Relaxed point defects in Hf2CN (R-3m)

Each is one defect in a periodic cell, named by the atoms that it adds and removes. Nearby atoms may have rearranged, and its site needn't be the most stable one. Unless it was free, the lattice is the bulk crystal's, which may come from another functional.

Cu in place of one Hf atom (C15CuHf29N15), relaxed in r2SCAN:
60
Lattice="-4.8632 -8.4234 0 4.8632 -6.5515 -5.2973 8.1054 0.9359 5.2973" pbc="T T T"
Hf 1.595 -14.052 -3.962
Hf 3.222 -11.222 -3.999
Hf 4.855 -8.386 -3.957
Hf 3.276 -5.634 -3.96
N 3.233 -13.107 -2.658
N 1.622 -10.295 -2.659
N 4.863 -10.286 -2.658
N 3.165 -7.534 -2.728
N 6.564 -7.532 -2.734
N 1.629 -4.683 -2.655
N 4.862 -4.589 -2.728
Hf 1.606 -12.206 -1.327
Hf 4.857 -12.165 -1.298
Hf -3.241 -9.363 -1.305
Hf 0.014 -9.366 -1.325
Hf 3.26 -9.32 -1.321
Hf 6.453 -9.309 -1.324
Hf -1.624 -6.551 -1.307
Hf 1.674 -6.56 -1.317
Hf 8.052 -6.55 -1.33
Hf 3.282 -3.792 -1.324
Hf 0.003 -3.743 -1.297
Cu 4.858 -6.553 -0.695
C 3.239 -11.23 -0.013
C 6.482 -11.227 -0.014
C 4.859 -8.478 0.031
C -1.617 -8.425 -0.013
C 1.629 -8.421 -0.008
C 8.085 -8.412 -0.03
C 0.003 -5.618 -0.007
C 3.194 -5.59 0.036
C 6.53 -5.585 0.028
C 9.722 -5.615 -0.016
C 1.627 -2.812 -0.013
C 4.876 -2.821 -0.019
Hf 4.877 -10.304 1.303
Hf 8.099 -10.282 1.272
Hf -0.004 -7.489 1.294
Hf 3.241 -7.49 1.296
Hf 6.482 -7.486 1.289
Hf 9.71 -7.488 1.272
Hf 1.615 -4.669 1.305
Hf 4.871 -4.684 1.287
Hf 8.121 -4.686 1.302
Hf 3.255 -1.881 1.274
Hf 6.501 -1.879 1.283
N 3.239 -9.36 2.647
N 6.483 -9.359 2.64
N 1.618 -6.555 2.643
N 4.868 -6.552 2.647
N 8.104 -6.552 2.644
N 3.245 -3.742 2.638
N 6.485 -3.744 2.647
N 4.865 -0.936 2.635
Hf 3.234 -5.612 3.994
Hf 4.854 -2.799 3.976
Hf 6.478 0.002 3.997
C 3.24 -7.488 5.294
C 4.865 -4.68 5.283
C 6.485 -1.871 5.283

Cu in place of one C atom (C14CuHf30N15), relaxed in r2SCAN:
60
Lattice="-4.8632 -8.4234 0 4.8632 -6.5515 -5.2973 8.1054 0.9359 5.2973" pbc="T T T"
Hf 3.235 -11.226 -4.005
Hf 1.717 -13.983 -3.908
Hf 4.864 -8.533 -3.904
Hf 3.149 -5.563 -3.898
N -1.599 -10.303 -2.661
N 3.254 -13.094 -2.631
N 1.621 -10.292 -2.645
N 4.859 -10.312 -2.633
N 0 -7.487 -2.649
N 3.217 -7.501 -2.62
N 6.503 -7.498 -2.619
N 4.867 -4.657 -2.617
Hf -3.149 -9.412 -1.4
Hf 1.611 -12.163 -1.294
Hf 4.871 -12.169 -1.299
Hf 0.007 -9.352 -1.301
Hf 3.234 -9.351 -1.296
Hf 6.487 -9.35 -1.291
Hf -1.631 -6.554 -1.295
Hf 1.619 -6.56 -1.295
Hf 4.864 -6.553 -1.311
Hf 8.096 -6.56 -1.285
Hf -0.001 -3.739 -1.3
Hf 3.248 -3.749 -1.29
C 3.239 -11.236 -0.004
C 6.476 -11.219 0
C -1.603 -8.425 -0.006
C 1.625 -8.427 0.003
C 4.859 -8.416 0.001
C 8.11 -8.424 0.011
C -3.238 -5.608 0
C -0.005 -5.615 -0.011
C 3.247 -5.623 -0.001
C 6.481 -5.612 -0.003
C 9.709 -5.614 0.006
C -1.626 -2.816 0
C 1.63 -2.82 0
C 4.866 -2.803 0.004
Cu 0 0 0
Hf 4.858 -10.29 1.29
Hf 8.106 -10.3 1.3
Hf 0.01 -7.479 1.285
Hf 3.242 -7.486 1.311
Hf 6.486 -7.479 1.295
Hf 9.736 -7.485 1.295
Hf 1.618 -4.689 1.291
Hf 4.872 -4.688 1.296
Hf 8.099 -4.687 1.301
Hf 3.235 -1.87 1.299
Hf 6.494 -1.876 1.294
N 3.238 -9.382 2.617
N 1.602 -6.541 2.619
N 4.888 -6.538 2.62
N 3.246 -3.727 2.633
N 6.485 -3.747 2.645
N 4.851 -0.945 2.631
N 9.704 -3.736 2.661
Hf 3.241 -5.506 3.904
Hf 6.389 -0.056 3.908
Hf 4.87 -2.813 4.005

Cu in place of one N atom (C15CuHf30N14), relaxed in r2SCAN:
60
Lattice="-4.8632 -8.4234 0 4.8632 -6.5515 -5.2973 8.1054 0.9359 5.2973" pbc="T T T"
C 1.626 -12.154 -5.276
C 3.244 -9.358 -5.295
C 4.847 -6.56 -5.275
Hf 1.622 -14.041 -4.01
Hf 3.239 -11.228 -3.987
Hf 4.858 -8.418 -3.986
N 3.238 -13.098 -2.652
N -1.601 -10.329 -2.65
N 0.044 -7.488 -2.656
N 1.629 -10.291 -2.648
N 4.855 -10.299 -2.649
N 3.246 -7.493 -2.646
N 6.48 -7.48 -2.647
N 4.867 -4.687 -2.65
Hf 1.626 -12.172 -1.311
Hf 4.852 -12.172 -1.301
Hf -0.015 -9.353 -1.308
Hf 3.245 -9.362 -1.31
Hf 6.478 -9.352 -1.315
Hf 1.633 -6.548 -1.318
Hf 4.863 -6.549 -1.287
Hf 8.108 -6.544 -1.313
Hf 3.243 -3.753 -1.313
Hf -0.004 -3.74 -1.312
Hf -3.244 -9.469 -1.247
Hf -1.528 -6.497 -1.246
C 3.241 -11.233 -0.002
C 6.46 -11.221 0.019
C -1.612 -8.428 0.02
C 1.601 -8.435 -0.022
C 4.858 -8.437 -0.022
C 8.13 -8.433 -0.019
C 0.02 -5.604 0.022
C 3.233 -5.611 -0.02
C 6.501 -5.607 -0.022
C 9.726 -5.616 0
C 1.62 -2.83 0.023
C 4.865 -2.786 -0.023
Hf 3.149 -7.542 1.246
Hf 6.58 -7.538 1.243
Hf 4.865 -4.57 1.247
Hf 4.859 -10.284 1.305
Hf 8.112 -10.303 1.315
Hf -0.012 -7.491 1.318
Hf 9.738 -7.483 1.301
Hf 1.636 -4.686 1.308
Hf 8.094 -4.686 1.303
Hf 11.345 -4.687 1.313
Hf 3.241 -1.863 1.313
Hf 6.488 -1.876 1.312
Cu 4.863 -6.552 2.649
N 6.504 -3.713 2.646
N 9.724 -3.746 2.64
N 3.223 -9.39 2.651
N 1.577 -6.551 2.656
N 3.222 -3.71 2.65
N 4.866 -0.934 2.658
Hf 4.867 -2.819 3.992
Hf 6.496 0.006 3.995
Hf 3.147 -5.565 4.055
